Relaxed structures: P63/mmc MoS2(0001) on P4/nmm CaHCl(001)

5 cells of MoS2(0001) on 3 of CaHCl(001), with [1-100] along [110]; the film is strained by +1.8% and −2.1% in the plane and +0.7% along its normal. The learned potential PET-MAD placed the film on the substrate, for up to three pairs of terminations. DFT then relaxed up to 6 Å on each side of the interface, with the rest of the substrate held and the rest of the film rigid, and the same atoms of each slab alone.

The interface (18 Ca, 18 Cl, 18 H, 20 Mo and 40 S atoms), relaxed in r2SCAN+rVV10:
114
Lattice="3.8077 3.8077 0 -7.6155 3.8077 0 0 0 57.6" pbc="T T F"
Cl -5.71 3.813 7.194
Cl -1.903 3.813 7.194
Cl 1.905 3.813 7.194
Ca -3.806 1.907 8.342
Ca 0.002 1.907 8.342
Ca -3.806 5.715 8.342
H -0.001 0.002 9.652
H -1.905 1.907 9.651
H 1.902 1.907 9.651
H -3.809 3.809 9.652
H -0.001 3.809 9.652
H -1.905 5.715 9.651
Ca -5.714 3.811 10.963
Ca -1.906 3.811 10.963
Ca 1.901 3.81 10.963
Cl -3.808 1.904 12.022
Cl 0 1.904 12.022
Cl -3.808 5.712 12.022
Cl -5.712 3.808 14.066
Cl -1.904 3.808 14.066
Cl 1.904 3.808 14.066
Ca -3.808 1.904 15.126
Ca 0 1.904 15.126
Ca -3.808 5.712 15.126
H 0 0 16.448
H -1.904 1.904 16.448
H 1.904 1.904 16.448
H -3.808 3.808 16.448
H 0 3.808 16.448
H -1.904 5.712 16.448
Ca -5.712 3.808 17.77
Ca -1.904 3.808 17.77
Ca 1.904 3.808 17.77
Cl -3.808 1.904 18.83
Cl 0 1.904 18.83
Cl -3.808 5.712 18.83
Cl -5.712 3.808 20.874
Cl -1.904 3.808 20.874
Cl 1.904 3.808 20.874
Ca -0.001 1.903 21.926
Ca -3.808 5.71 21.926
Ca -0.002 5.71 21.926
H -1.906 1.902 23.23
H -3.809 3.804 23.23
H -0.001 3.805 23.224
H 3.807 3.807 23.226
H -5.712 5.71 23.226
H -1.906 5.71 23.224
Ca -5.713 3.806 24.527
Ca -1.905 3.805 24.531
Ca 1.903 3.805 24.528
Cl 0.008 1.909 25.642
Cl -3.805 5.715 25.642
Cl -0.019 5.691 25.644
S -0.643 0.568 28.801
S -2.915 2.871 28.809
S 0.122 3.626 28.801
S -5.215 5.14 28.801
S -2.157 5.907 28.803
Mo 0.636 1.853 30.354
Mo -4.691 3.378 30.359
Mo -1.641 4.143 30.364
Mo 1.401 4.901 30.358
Mo -3.931 6.42 30.354
S -0.639 0.573 31.911
S -2.922 2.862 31.916
S 0.126 3.621 31.914
S -5.21 5.146 31.912
S -2.163 5.91 31.916
S 0.655 1.874 35.022
S -4.676 3.397 35.022
S -1.63 4.159 35.022
S 1.416 4.92 35.022
S -3.915 6.443 35.022
Mo -0.623 0.596 36.58
Mo -2.908 2.881 36.58
Mo 0.139 3.642 36.58
Mo -5.192 5.165 36.58
Mo -2.146 5.927 36.58
S 0.654 1.873 38.138
S -4.677 3.396 38.138
S -1.631 4.158 38.138
S 1.415 4.92 38.138
S -3.916 6.443 38.138
S -0.62 0.599 41.264
S -2.904 2.884 41.264
S 0.142 3.645 41.264
S -5.189 5.169 41.264
S -2.143 5.93 41.264
Mo 0.658 1.877 42.821
Mo -4.673 3.4 42.821
Mo -1.626 4.162 42.821
Mo 1.42 4.923 42.821
Mo -3.911 6.447 42.821
S -0.618 0.6 44.378
S -2.903 2.884 44.378
S 0.143 3.646 44.378
S -5.188 5.169 44.378
S -2.142 5.93 44.378
S 0.655 1.877 47.425
S -4.676 3.4 47.425
S -1.63 4.162 47.425
S 1.416 4.923 47.425
S -3.915 6.446 47.425
Mo -0.623 0.597 48.982
Mo -2.908 2.882 48.982
Mo 0.138 3.643 48.982
Mo -5.192 5.166 48.982
Mo -2.146 5.928 48.982
S 0.654 1.875 50.539
S -4.677 3.398 50.539
S -1.63 4.159 50.539
S 1.416 4.921 50.539
S -3.915 6.444 50.539

The strained slab of P63/mmc MoS2(0001) alone (20 Mo and 40 S atoms), relaxed in r2SCAN+rVV10:
60
Lattice="3.8077 3.8077 0 -7.6155 3.8077 0 0 0 35.84" pbc="T T F"
S -0.639 0.577 7.082
S -2.924 2.862 7.082
S 0.123 3.624 7.082
S -5.209 5.147 7.082
S -2.162 5.909 7.082
Mo 0.637 1.853 8.638
Mo -4.694 3.377 8.639
Mo -1.648 4.139 8.639
Mo 1.398 4.9 8.639
Mo -3.932 6.423 8.638
S -0.641 0.577 10.194
S -2.926 2.861 10.194
S 0.121 3.624 10.195
S -5.21 5.146 10.194
S -2.163 5.909 10.195
S 0.636 1.853 13.241
S -4.695 3.376 13.241
S -1.649 4.137 13.241
S 1.397 4.899 13.241
S -3.934 6.422 13.241
Mo -0.642 0.574 14.799
Mo -2.927 2.859 14.799
Mo 0.12 3.62 14.799
Mo -5.211 5.144 14.799
Mo -2.165 5.905 14.799
S 0.635 1.852 16.357
S -4.696 3.375 16.357
S -1.65 4.136 16.357
S 1.396 4.898 16.357
S -3.935 6.421 16.357
S -0.639 0.578 19.483
S -2.923 2.862 19.483
S 0.123 3.624 19.483
S -5.208 5.147 19.483
S -2.162 5.909 19.483
Mo 0.639 1.856 21.04
Mo -4.692 3.379 21.04
Mo -1.645 4.14 21.04
Mo 1.401 4.902 21.04
Mo -3.93 6.425 21.04
S -0.637 0.578 22.597
S -2.922 2.862 22.597
S 0.124 3.624 22.597
S -5.207 5.147 22.597
S -2.161 5.909 22.597
S 0.636 1.855 25.644
S -4.695 3.378 25.644
S -1.649 4.14 25.644
S 1.397 4.902 25.644
S -3.934 6.425 25.644
Mo -0.642 0.575 27.201
Mo -2.927 2.86 27.201
Mo 0.119 3.622 27.201
Mo -5.211 5.145 27.201
Mo -2.165 5.906 27.201
S 0.635 1.853 28.758
S -4.696 3.376 28.758
S -1.649 4.138 28.758
S 1.397 4.899 28.758
S -3.934 6.422 28.758
